Relaxed crystal structures

Rb3TaTe3Se (R3m), relaxed in r2SCAN+rVV10:
{"group": "R3m", "cell": {"a": 12.425, "c": 7.271}, "sites": [["Rb", "9b", 0.1541, 0.8459, 0], ["Ta", "3a", 0, 0, 0.6259], ["Te", "9b", 0.1164, 0.8836, 0.5125], ["Se", "3a", 0, 0, 0.9515]]}

LiCu2TaSe4 (P-42m), relaxed in r2SCAN+rVV10:
{"group": "P-42m", "cell": {"a": 5.605, "c": 6.155}, "sites": [["Li", "1a", 0, 0, 0], ["Cu", "2f", 0.5, 0, 0.5], ["Ta", "1c", 0, 0, 0.5], ["Se", "4n", 0.2492, 0.2492, 0.2697]]}
